Relaxed structures: Pm-3m YbHg(110) on P2/c MgWO4(110)

2 cells of YbHg(110) on 1 of MgWO4(110), with [1-10] along [001]; the film is strained by +0.7% and −4.6% in the plane and +1.0% along its normal. The learned potential PET-MAD placed the film on the substrate, for up to three pairs of terminations. DFT then relaxed up to 6 Å on each side of the interface, with the rest of the substrate held and the rest of the film rigid, and the same atoms of each slab alone.

The interface (10 Hg, 12 Mg, 48 O, 12 W and 10 Yb atoms), relaxed in r2SCAN+rVV10:
92
Lattice="4.9077 0 0 -0.0356 7.3233 0 0 0 50.4" pbc="T T F"
O 0.696 4.562 7.642
O 2.887 3.343 8.88
W 1.377 4.323 9.175
O 2.064 6.041 9.531
O 0.525 2.422 9.583
Mg 1.477 0.68 9.741
O 3.265 1.077 10.395
O 4.712 4.629 10.359
W 3.843 2.811 10.677
Mg 3.684 6.301 10.769
O 2.331 3.688 11.283
O 0.55 7.303 11.395
O 4.561 2.617 12.324
O 2.819 6.275 12.543
Mg 1.321 3.545 13.024
W 1.272 7.258 13.046
O 2.065 1.538 13.232
O 0.365 5.347 13.288
O 4.671 0.247 14.083
O 2.998 4.041 14.12
Mg 3.752 2.055 14.297
W 3.734 5.661 14.343
O 2.182 6.636 14.853
O 0.544 2.985 14.99
O 4.47 5.57 15.976
O 2.833 1.92 16.113
W 1.28 2.894 16.623
Mg 1.262 6.501 16.669
O 2.016 4.515 16.846
O 0.379 0.985 16.883
O 4.636 3.209 17.677
O 2.963 7.003 17.715
W 3.734 1.3 17.937
Mg 3.716 5.017 17.892
O 2.182 2.275 18.448
O 0.509 5.948 18.585
O 4.47 1.209 19.57
O 2.797 4.882 19.707
W 1.245 5.857 20.218
Mg 1.262 2.14 20.263
O 2.016 0.154 20.44
O 0.343 3.948 20.477
O 2.963 2.642 21.309
O 4.6 6.172 21.272
Mg 3.716 0.657 21.486
W 3.699 4.263 21.531
O 2.146 5.237 22.042
O 0.509 1.587 22.179
O 4.434 4.172 23.165
O 2.797 0.521 23.302
W 1.245 1.496 23.812
Mg 1.227 5.102 23.858
O 1.981 3.117 24.034
O 0.308 6.91 24.072
O 4.606 1.809 24.868
O 2.906 5.61 24.913
Mg 3.653 3.631 25.125
W 3.671 7.213 25.111
O 2.161 0.869 25.612
O 0.432 4.548 25.914
O 4.355 7.117 26.771
O 2.78 3.582 26.96
Mg 1.319 0.591 27.358
W 0.951 4.264 27.605
O 0.387 2.286 27.661
O 1.708 6.069 28.144
O 2.784 1.262 28.604
W 3.73 3.023 28.553
Mg 3.517 6.729 28.6
O 4.429 4.954 28.791
O 1.953 3.719 29.372
O 4.367 2.655 30.252
Yb 1.147 5.488 30.516
Yb 1.528 1.857 30.593
Hg 3.717 7.208 31.585
Hg 3.608 4.12 32.053
Hg 1.231 0.148 33.433
Hg 1.166 3.915 33.897
Yb 3.653 1.959 34.149
Yb 3.641 5.844 34.32
Hg 3.665 0.288 36.728
Yb 1.202 2.119 36.728
Hg 3.647 3.95 36.728
Yb 1.185 5.781 36.728
Yb 3.657 2.121 39.354
Yb 3.639 5.782 39.354
Hg 1.209 0.29 39.699
Hg 1.191 3.952 39.699
Hg 3.668 0.288 41.913
Hg 3.65 3.949 41.913
Yb 1.205 2.12 42.431
Yb 1.187 5.781 42.431

The strained slab of Pm-3m YbHg(110) alone (10 Hg and 10 Yb atoms), relaxed in r2SCAN+rVV10:
20
Lattice="4.9077 0 0 -0.0356 7.3233 0 0 0 25.6" pbc="T T F"
Yb 1.179 2.061 7.457
Yb 1.161 5.722 7.458
Hg 3.641 0.23 7.747
Hg 3.623 3.892 7.747
Hg 1.187 0.23 10.086
Hg 1.169 3.891 10.086
Yb 3.632 2.061 10.241
Yb 3.614 5.722 10.241
Hg 3.64 0.23 12.792
Yb 1.178 2.061 12.792
Hg 3.623 3.891 12.792
Yb 1.16 5.722 12.792
Yb 3.632 2.062 15.418
Yb 3.614 5.723 15.418
Hg 1.185 0.232 15.763
Hg 1.167 3.893 15.763
Hg 3.643 0.229 17.977
Hg 3.625 3.89 17.977
Yb 1.18 2.061 18.495
Yb 1.162 5.722 18.495

The interface (10 Hg, 12 Mg, 48 O, 12 W and 10 Yb atoms), relaxed in r2SCAN+rVV10:
92
Lattice="4.9077 0 0 -0.0356 7.3233 0 0 0 48" pbc="T T F"
O 3.62 5.766 6.739
O 4.141 1.623 6.827
Mg 3.893 3.64 7.398
W 3.621 0.046 7.546
O 1.949 0.399 7.936
O 0.702 4.314 8.038
O 2.916 3.335 9.141
O 4.423 7.082 9.109
W 1.337 4.274 9.683
Mg 1.281 0.541 9.806
O 2.045 5.898 9.943
O 0.424 2.377 9.975
O 4.675 4.605 10.724
O 3.01 1.111 10.81
W 3.785 2.708 11.03
Mg 3.738 6.408 10.972
O 2.236 3.671 11.521
O 0.565 0.013 11.693
O 4.506 2.607 12.666
O 2.833 6.281 12.803
W 1.28 7.255 13.314
Mg 1.298 3.538 13.359
O 2.052 1.552 13.536
O 0.379 5.346 13.573
O 4.671 0.247 14.368
O 2.998 4.041 14.405
Mg 3.752 2.055 14.582
W 3.734 5.661 14.627
O 2.182 6.636 15.138
O 0.544 2.985 15.275
O 4.47 5.57 16.26
O 2.833 1.92 16.397
W 1.28 2.894 16.908
Mg 1.262 6.501 16.953
O 2.016 4.515 17.13
O 0.379 0.985 17.168
O 4.636 3.209 17.962
O 2.963 7.003 17.999
W 3.734 1.3 18.221
Mg 3.716 5.017 18.176
O 2.182 2.275 18.732
O 0.509 5.948 18.869
O 4.47 1.209 19.855
O 2.797 4.882 19.992
Mg 1.262 2.14 20.548
W 1.245 5.857 20.502
O 2.016 0.154 20.724
O 0.343 3.948 20.762
O 2.963 2.642 21.594
O 4.6 6.172 21.556
Mg 3.716 0.657 21.77
W 3.699 4.263 21.816
O 2.146 5.237 22.326
O 0.509 1.587 22.463
O 4.424 4.165 23.448
O 2.792 0.505 23.598
W 1.235 1.507 24.1
Mg 1.21 5.087 24.158
O 1.996 3.112 24.361
O 0.313 6.913 24.386
O 4.604 1.808 25.162
O 2.894 5.589 25.222
Mg 3.7 3.62 25.412
W 3.643 7.209 25.385
O 2.156 0.91 25.904
O 0.406 4.573 26.04
O 4.22 7.183 27.126
W 1.329 4.155 27.549
Mg 1.193 0.554 27.571
O 3.133 3.747 27.619
O 0.656 2.453 27.842
O 1.655 5.987 27.985
Yb 3.714 5.948 28.968
Yb 3.921 2.453 29.407
Hg 1.475 0.574 30.417
Hg 1.243 4.311 30.455
Hg 3.851 0.579 32.247
Hg 3.767 4.306 32.188
Yb 1.349 2.439 32.81
Yb 1.325 6.102 32.869
Hg 1.347 0.601 35.311
Yb 3.792 2.432 35.311
Hg 1.329 4.263 35.311
Yb 3.774 6.093 35.311
Yb 1.338 2.433 37.937
Yb 1.321 6.095 37.937
Hg 3.799 0.603 38.282
Hg 3.781 4.264 38.282
Hg 1.349 0.6 40.496
Hg 1.331 4.262 40.496
Yb 3.794 2.432 41.014
Yb 3.777 6.094 41.014
